Relaxed structures from a DFT study of Ti(NMe2)4 adsorbed on bare NiSi(010), in the setting Pnma, whose b is the shortest axis

They can include metastable forms and reference structures, such as a clean host or a free molecule. Learned potentials proposed many of the starting structures, and made any amorphous part.

A slab (C8H24N4Ni80Si80Ti, net moment 0.7 μB), relaxed in r2SCAN+rVV10 with the first 64 atoms held:
197
Lattice="15.057 0 0 -1.2938 15.0013 0 0 0 31" pbc="T T F"
Si 0.959 0.353 5
Si 8.488 0.353 5
Si 4.033 0.986 5
Si 11.562 0.986 5
Ni 6.283 1.199 5
Ni 13.811 1.199 5
Ni 0.978 2.612 5
Ni 8.506 2.612 5
Si 4.4 4.103 5
Si 11.929 4.103 5
Si -0.054 4.736 5
Si 7.474 4.736 5
Ni 2.195 4.949 5
Ni 9.724 4.949 5
Ni 4.419 6.363 5
Ni 11.947 6.363 5
Si 0.312 7.853 5
Si 7.841 7.853 5
Si 3.386 8.487 5
Si 10.915 8.487 5
Ni 5.636 8.699 5
Ni 13.165 8.699 5
Ni 0.331 10.113 5
Ni 7.859 10.113 5
Si 3.753 11.604 5
Si 11.282 11.604 5
Si -0.701 12.237 5
Si 6.827 12.237 5
Ni 1.548 12.45 5
Ni 9.077 12.45 5
Ni 3.772 13.863 5
Ni 11.3 13.863 5
Ni 2.463 1.138 6.674
Ni 9.991 1.138 6.674
Ni 4.686 2.551 6.674
Ni 12.215 2.551 6.674
Si 6.936 2.764 6.674
Si 14.464 2.764 6.674
Si 2.482 3.398 6.674
Si 10.01 3.398 6.674
Ni 5.904 4.888 6.674
Ni 13.432 4.888 6.674
Ni 0.599 6.302 6.674
Ni 8.127 6.302 6.674
Si 2.848 6.515 6.674
Si 10.377 6.515 6.674
Si 5.922 7.148 6.674
Si 13.451 7.148 6.674
Ni 1.816 8.639 6.674
Ni 9.344 8.639 6.674
Ni 4.04 10.052 6.674
Ni 11.568 10.052 6.674
Si 6.289 10.265 6.674
Si 13.818 10.265 6.674
Si 1.835 10.898 6.674
Si 9.363 10.898 6.674
Ni 5.257 12.389 6.674
Ni 12.785 12.389 6.674
Ni -0.048 13.802 6.674
Ni 7.48 13.802 6.674
Si 2.201 14.015 6.674
Si 9.73 14.015 6.674
Si 5.275 14.649 6.674
Si 12.804 14.649 6.674
Si 8.365 0.472 8.184
Si 11.713 0.871 8.187
Si 11.789 4.232 8.172
Si 0.092 4.609 8.179
Si 0.174 7.987 8.17
Si 3.52 8.37 8.181
Si 3.621 11.725 8.184
Si 6.969 12.114 8.176
Ni 11.89 6.467 8.341
Ni 5.737 8.657 8.346
Ni 9.185 12.402 8.349
Si 1.054 0.293 8.403
Si 3.977 1.071 8.406
Ni 13.94 1.155 8.409
Ni 6.223 1.287 8.385
Ni 1.076 2.556 8.386
Ni 8.444 2.711 8.369
Si 7.385 4.821 8.44
Ni 2.303 4.871 8.419
Ni 9.65 5.037 8.382
Ni 4.503 6.294 8.38
Si 7.931 7.798 8.418
Si 10.843 8.578 8.425
Ni 13.096 8.796 8.366
Ni 7.958 10.058 8.372
Ni 0.273 10.216 8.351
Si 11.375 11.537 8.424
Si -0.772 12.321 8.421
Ni 1.484 12.535 8.367
Ni 11.393 13.803 8.354
Ni 3.713 13.961 8.378
Si 4.488 4.013 8.458
Ni 10.018 1.126 9.594
Ni 12.234 2.59 9.585
Ni 13.445 4.9 9.567
Ni 0.568 6.333 9.586
Ni 1.82 8.642 9.594
Ni 4.033 10.067 9.606
Ni 5.284 12.364 9.583
Ni 7.485 13.808 9.6
Si 10.112 3.356 9.891
Si 2.785 6.61 9.87
Si 13.512 7.136 9.897
Si 6.258 10.337 9.9
Si 1.913 10.87 9.897
Si 9.703 14.084 9.9
Si 5.373 14.595 9.878
Si 14.484 2.912 9.99
Ni 2.562 1.102 10.225
Si 6.921 2.69 10.173
Ni 8.126 6.386 10.241
Si 10.426 6.467 10.162
Si 5.866 7.174 10.156
Si 13.854 10.177 10.177
Si 9.291 10.94 10.174
Ni -0.061 13.873 10.22
Si 2.243 13.94 10.192
Si 12.658 14.616 10.188
Si 2.313 3.376 10.289
Ni 5.941 4.875 10.291
Ni 9.425 8.647 10.255
Ni 11.556 10.134 10.261
Ni 12.861 12.363 10.255
Ni 4.629 2.605 10.353
Si 0.601 0.86 11.36
Ni 13.463 1.522 11.45
Ni 8.839 2.332 11.461
Si 12.178 3.767 11.55
Si 7.879 4.475 11.549
Si 14.616 5.074 11.505
Ni 1.885 5.3 11.455
Ni 12.319 6.088 11.515
Ni 4.177 6.698 11.538
Ni 5.333 9.022 11.494
Ni 0.7 9.841 11.514
Ni 8.768 12.793 11.522
Ni 4.159 13.569 11.464
Si 8.728 0.005 11.562
Ni 6.601 0.972 11.573
Si 11.168 1.202 11.576
Ni 10.067 4.759 11.575
Si 0.579 7.528 11.573
Si 7.543 8.213 11.63
Si 11.297 8.221 11.65
Ni 13.507 8.492 11.618
Si 3.023 8.73 11.557
Ni 7.632 10.433 11.6
Si 4.013 11.261 11.571
Si -0.316 11.957 11.617
Ni 1.891 12.238 11.607
Si 6.463 12.458 11.565
Si 4.366 0.686 11.742
Si 4.091 4.448 11.72
Si 10.969 11.956 11.662
Ni 11.024 14.183 11.652
Ni 0.655 3.036 11.955
H 5.923 2.854 13.237
H 0.516 14.822 13.34
N 3.76 0.668 13.538
H 1.825 13.643 13.464
N 4.26 4.12 13.561
C 1.468 14.62 13.833
C 5.605 3.633 13.933
H 6.329 4.454 13.866
H 3.097 5.861 13.927
Ti 2.798 2.567 14.001
N 0.804 2.967 13.977
H 13.857 2.31 14.141
H 4.842 6.101 14.065
H -0.012 1.022 14.24
H 5.782 0.992 14.161
H 1.326 5.006 14.246
H 3.952 14.318 14.233
C 4.021 5.402 14.276
C 4.934 0.353 14.404
H -0.379 4.666 14.439
C 14.85 2.056 14.53
C 0.624 4.27 14.639
H 5.625 3.238 14.95
H 1.322 14.534 14.91
H 3.962 5.247 15.354
H 4.658 0.496 15.45
H 14.819 2.13 15.622
H 0.758 4.174 15.724
N 3.011 2.426 15.919
H 1.524 0.914 15.976
H 4.512 3.825 16.448
C 2.202 1.451 16.635
C 3.844 3.097 16.897
H 2.834 0.708 17.145
H 1.589 1.934 17.41
H 4.467 2.373 17.444
H 3.234 3.62 17.648

A slab (C8H24N4Ni80Si80Ti, net moment 0.2 μB), relaxed in rev-vdW-DF2 with the first 64 atoms held:
197
Lattice="15.1925 0 0 -1.3054 15.1363 0 0 0 31.279" pbc="T T F"
Si 0.968 0.356 5.045
Si 8.564 0.356 5.045
Si 4.069 0.995 5.045
Si 11.666 0.995 5.045
Ni 6.34 1.21 5.045
Ni 13.935 1.21 5.045
Ni 0.987 2.635 5.045
Ni 8.583 2.635 5.045
Si 4.44 4.14 5.045
Si 12.036 4.14 5.045
Si -0.054 4.779 5.045
Si 7.541 4.779 5.045
Ni 2.215 4.993 5.045
Ni 9.812 4.993 5.045
Ni 4.459 6.42 5.045
Ni 12.055 6.42 5.045
Si 0.315 7.924 5.045
Si 7.912 7.924 5.045
Si 3.417 8.563 5.045
Si 11.013 8.563 5.045
Ni 5.687 8.777 5.045
Ni 13.284 8.777 5.045
Ni 0.334 10.204 5.045
Ni 7.93 10.204 5.045
Si 3.787 11.708 5.045
Si 11.383 11.708 5.045
Si -0.707 12.347 5.045
Si 6.888 12.347 5.045
Ni 1.562 12.562 5.045
Ni 9.159 12.562 5.045
Ni 3.806 13.988 5.045
Ni 11.402 13.988 5.045
Ni 2.485 1.148 6.734
Ni 10.081 1.148 6.734
Ni 4.728 2.574 6.734
Ni 12.325 2.574 6.734
Si 6.998 2.789 6.734
Si 14.594 2.789 6.734
Si 2.504 3.429 6.734
Si 10.1 3.429 6.734
Ni 5.957 4.932 6.734
Ni 13.553 4.932 6.734
Ni 0.604 6.359 6.734
Ni 8.2 6.359 6.734
Si 2.874 6.574 6.734
Si 10.47 6.574 6.734
Si 5.975 7.212 6.734
Si 13.572 7.212 6.734
Ni 1.832 8.717 6.734
Ni 9.428 8.717 6.734
Ni 4.076 10.143 6.734
Ni 11.672 10.143 6.734
Si 6.346 10.357 6.734
Si 13.942 10.357 6.734
Si 1.851 10.996 6.734
Si 9.447 10.996 6.734
Ni 5.304 12.5 6.734
Ni 12.9 12.5 6.734
Ni -0.048 13.926 6.734
Ni 7.547 13.926 6.734
Si 2.221 14.141 6.734
Si 9.818 14.141 6.734
Si 5.323 14.781 6.734
Si 12.919 14.781 6.734
Si 8.462 0.472 8.271
Si 11.808 0.899 8.271
Si 11.914 4.262 8.258
Si 0.09 4.672 8.26
Si 0.198 8.048 8.258
Si 3.544 8.467 8.267
Si 3.673 11.828 8.27
Si 7.024 12.243 8.262
Ni 1.079 2.588 8.447
Ni 8.524 2.732 8.437
Ni 12 6.52 8.411
Ni 5.786 8.738 8.412
Ni 13.226 8.867 8.435
Ni 8.023 10.159 8.441
Ni 0.277 10.302 8.419
Ni 9.264 12.512 8.422
Ni 1.505 12.643 8.436
Ni 11.486 13.935 8.416
Si 1.068 0.309 8.472
Si 4.021 1.098 8.485
Ni 14.059 1.168 8.471
Ni 6.287 1.295 8.458
Si 4.543 4.062 8.534
Ni 2.324 4.918 8.486
Si 7.466 4.875 8.508
Ni 9.748 5.076 8.453
Ni 4.54 6.36 8.452
Si 8.012 7.883 8.488
Si 10.956 8.663 8.496
Si 11.485 11.653 8.495
Si -0.766 12.437 8.489
Ni 3.743 14.089 8.455
Ni 10.115 1.129 9.717
Ni 12.343 2.614 9.706
Ni 13.574 4.935 9.677
Ni 0.574 6.39 9.716
Ni 1.838 8.714 9.714
Ni 4.064 10.163 9.724
Ni 5.334 12.472 9.705
Ni 7.55 13.935 9.717
Si 10.19 3.38 9.976
Si 2.811 6.657 9.953
Si 13.618 7.193 9.981
Si 6.311 10.412 9.985
Si 1.911 10.962 9.979
Si 9.789 14.192 9.987
Si 5.41 14.723 9.962
Si 14.619 2.905 10.072
Si 10.525 6.523 10.243
Si 5.925 7.245 10.231
Si 12.768 14.744 10.249
Ni 2.569 1.123 10.309
Si 6.992 2.718 10.251
Si 2.359 3.41 10.339
Ni 8.203 6.446 10.316
Ni 9.512 8.724 10.332
Ni 11.666 10.221 10.335
Si 13.983 10.273 10.254
Si 9.378 11.034 10.255
Ni 12.976 12.474 10.326
Ni -0.063 13.994 10.297
Si 2.253 14.068 10.275
Ni 6.004 4.923 10.371
Ni 4.677 2.639 10.456
Si 0.614 0.791 11.508
Ni 13.61 1.506 11.556
Ni 8.905 2.366 11.575
Si -0.407 5.06 11.611
Ni 1.937 5.313 11.566
Ni 12.42 6.152 11.627
Ni 4.229 6.749 11.622
Ni 5.401 9.085 11.607
Ni 0.685 9.948 11.628
Ni 8.868 12.885 11.632
Ni 4.172 13.709 11.574
Si 8.771 0.022 11.691
Ni 6.639 0.994 11.661
Si 11.292 1.171 11.711
Si 12.258 3.812 11.682
Si 7.947 4.535 11.655
Ni 10.149 4.811 11.667
Si 0.539 7.616 11.711
Ni 13.599 8.583 11.704
Si 3.07 8.782 11.686
Ni 7.714 10.503 11.691
Si 4.011 11.383 11.7
Si -0.349 12.086 11.741
Ni 1.879 12.356 11.695
Si 6.544 12.537 11.695
Ni 11.144 14.28 11.743
Si 4.389 0.718 11.826
Si 4.151 4.49 11.832
Si 7.635 8.265 11.751
Si 11.375 8.312 11.765
Si 11.095 12.035 11.775
Ni 0.748 2.996 12.035
H 6.016 2.929 13.308
H 0.494 14.998 13.442
N 3.757 0.723 13.636
H 1.82 13.821 13.579
N 4.357 4.191 13.713
H 6.439 4.555 13.901
C 1.455 14.805 13.943
Ti 2.85 2.665 13.971
C 5.727 3.718 14.02
N 0.85 3.018 14.069
H 3.184 5.938 14.061
H 14.017 2.4 14.185
H 4.942 6.188 14.177
H 5.771 1.096 14.284
H 1.405 5.065 14.289
H 3.965 14.533 14.34
H -0.01 1.082 14.359
C 4.121 5.485 14.412
C 4.93 0.432 14.517
H -0.318 4.751 14.48
C 14.998 2.133 14.618
C 0.685 4.342 14.698
H 5.823 3.33 15.043
H 1.301 14.73 15.029
H 4.071 5.354 15.502
H 4.64 0.557 15.57
H 14.928 2.241 15.713
H 0.813 4.267 15.794
N 3.053 2.53 15.907
H 1.493 1.077 16.017
H 4.666 3.831 16.42
C 2.185 1.627 16.659
C 3.98 3.11 16.867
H 2.791 0.881 17.213
H 1.589 2.177 17.413
H 4.591 2.323 17.354
H 3.428 3.629 17.675

A slab (C8H24N4Ni80Si80Ti, net moment 0.7 μB), relaxed in vdW-DF2 with the first 64 atoms held:
197
Lattice="15.6532 0 0 -1.345 15.5953 0 0 0 32.2276" pbc="T T F"
Si 0.997 0.367 5.198
Si 8.824 0.367 5.198
Si 4.193 1.025 5.198
Si 12.02 1.025 5.198
Ni 6.532 1.247 5.198
Ni 14.358 1.247 5.198
Ni 1.017 2.715 5.198
Ni 8.843 2.715 5.198
Si 4.574 4.266 5.198
Si 12.401 4.266 5.198
Si -0.056 4.923 5.198
Si 7.77 4.923 5.198
Ni 2.282 5.145 5.198
Ni 10.109 5.145 5.198
Ni 4.594 6.615 5.198
Ni 12.42 6.615 5.198
Si 0.324 8.164 5.198
Si 8.151 8.164 5.198
Si 3.52 8.823 5.198
Si 11.347 8.823 5.198
Ni 5.859 9.043 5.198
Ni 13.686 9.043 5.198
Ni 0.344 10.514 5.198
Ni 8.17 10.514 5.198
Si 3.902 12.063 5.198
Si 11.729 12.063 5.198
Si -0.729 12.722 5.198
Si 7.097 12.722 5.198
Ni 1.609 12.943 5.198
Ni 9.436 12.943 5.198
Ni 3.921 14.412 5.198
Ni 11.748 14.412 5.198
Ni 2.56 1.183 6.938
Ni 10.387 1.183 6.938
Ni 4.872 2.652 6.938
Ni 12.699 2.652 6.938
Si 7.211 2.873 6.938
Si 15.037 2.873 6.938
Si 2.58 3.533 6.938
Si 10.406 3.533 6.938
Ni 6.138 5.082 6.938
Ni 13.964 5.082 6.938
Ni 0.623 6.552 6.938
Ni 8.449 6.552 6.938
Si 2.961 6.773 6.938
Si 10.788 6.773 6.938
Si 6.157 7.431 6.938
Si 13.984 7.431 6.938
Ni 1.888 8.981 6.938
Ni 9.714 8.981 6.938
Ni 4.2 10.45 6.938
Ni 12.026 10.45 6.938
Si 6.538 10.672 6.938
Si 14.365 10.672 6.938
Si 1.908 11.33 6.938
Si 9.734 11.33 6.938
Ni 5.465 12.88 6.938
Ni 13.291 12.88 6.938
Ni -0.05 14.349 6.938
Ni 7.776 14.349 6.938
Si 2.288 14.57 6.938
Si 10.115 14.57 6.938
Si 5.484 15.229 6.938
Si 13.311 15.229 6.938
Si 1.035 0.414 8.647
Si 8.832 0.414 8.625
Si 12.089 1.028 8.621
Si 12.375 4.306 8.621
Si 0.012 4.908 8.606
Ni 12.383 6.64 8.643
Si 0.3 8.242 8.589
Si 8.174 8.197 8.647
Si 3.576 8.817 8.614
Si 11.375 8.844 8.649
Ni 5.894 9.012 8.645
Ni 13.687 9.046 8.647
Si 3.897 12.129 8.62
Si 11.748 12.091 8.648
Si -0.704 12.75 8.65
Si 7.162 12.706 8.615
Ni 1.614 12.934 8.647
Ni 11.738 14.417 8.64
Si 4.212 1.093 8.7
Ni 6.538 1.23 8.68
Ni 14.407 1.221 8.692
Ni 1.006 2.725 8.672
Ni 8.795 2.743 8.674
Si 4.606 4.246 8.735
Si 7.763 4.941 8.692
Ni 2.322 5.081 8.727
Ni 10.104 5.123 8.665
Ni 4.579 6.595 8.671
Ni 8.167 10.517 8.653
Ni 0.308 10.554 8.657
Ni 9.476 12.907 8.661
Ni 3.874 14.455 8.704
Ni 14.004 5.092 10.237
Ni 10.456 1.159 10.306
Ni 12.701 2.716 10.343
Ni 0.584 6.642 10.262
Si 2.89 6.86 10.297
Si 13.988 7.405 10.343
Ni 1.918 8.986 10.304
Ni 4.193 10.495 10.285
Si 1.939 11.276 10.34
Ni 5.549 12.83 10.319
Ni 7.797 14.37 10.308
Si 5.588 15.15 10.317
Si 7.119 2.879 10.412
Si 10.465 3.475 10.353
Ni 8.446 6.612 10.393
Si 10.764 6.79 10.394
Si 6.196 7.379 10.38
Ni 9.789 8.964 10.409
Ni 12.007 10.512 10.404
Si 6.505 10.675 10.358
Si 14.315 10.678 10.408
Si 9.751 11.28 10.407
Ni 13.349 12.858 10.401
Ni -0.089 14.426 10.402
Si 2.213 14.563 10.418
Si 10.086 14.576 10.365
Si 13.257 15.154 10.402
Ni 2.643 1.153 10.537
Si 15.048 2.94 10.46
Si 2.464 3.435 10.519
Ni 6.168 5.042 10.54
Ni 4.776 2.733 10.694
Ni 8.881 2.702 11.844
Ni 2.216 5.262 11.791
Ni 4.53 6.761 11.83
Ni 4.005 14.345 11.756
Si 0.78 0.63 11.861
Ni 6.653 1.171 11.863
Ni 14.274 1.281 11.862
Ni 10.221 5.123 11.892
Ni 12.462 6.62 11.912
Ni 13.739 9.015 11.921
Ni 5.862 9.054 11.88
Ni 0.369 10.515 11.895
Ni 8.148 10.556 11.917
Ni 1.672 12.88 11.895
Ni 9.455 12.953 11.918
Si 7.984 4.852 12.018
Si -0.081 5.04 11.975
Si 0.268 8.212 12.05
Si 3.859 12.068 12.039
Ni 11.695 14.45 11.96
Si 8.829 0.391 12.06
Si 12.01 0.944 12.075
Si 12.399 4.317 12.074
Si 8.059 8.272 12.079
Si 11.468 8.737 12.084
Si 3.553 8.856 12.064
Si 11.643 12.157 12.095
Si -0.606 12.628 12.054
Si 7.175 12.668 12.053
Si 4.401 0.823 12.187
Si 4.372 4.505 12.209
Ni 0.907 2.92 12.348
H 6.255 2.985 13.918
H 1.926 14.274 14.034
H 0.603 15.444 14.016
N 3.909 0.729 14.125
N 4.499 4.185 14.14
C 1.58 15.229 14.445
H 6.563 4.614 14.525
H 3.217 5.871 14.508
N 1.021 2.947 14.577
C 5.877 3.763 14.578
H 4.939 6.231 14.643
H 5.979 1.051 14.656
H 14.678 2.193 14.694
Ti 3.042 2.624 14.749
H 4.138 14.957 14.658
H 0.267 0.956 14.843
H 1.367 5.052 14.81
C 5.165 0.378 14.907
H -0.319 4.583 14.928
C 4.17 5.481 14.856
C 0.015 1.98 15.112
C 0.701 4.278 15.186
H 1.485 15.117 15.527
H 5.873 3.391 15.605
H 4.126 5.322 15.934
H 4.952 0.444 15.975
H -0.056 2.06 16.204
H 0.782 4.228 16.28
N 3.226 2.448 16.702
H 1.774 0.881 16.786
H 4.687 3.923 17.196
C 2.426 1.45 17.445
C 4.061 3.176 17.675
H 3.08 0.737 17.969
H 1.795 1.934 18.203
H 4.722 2.484 18.216
H 3.439 3.686 18.424
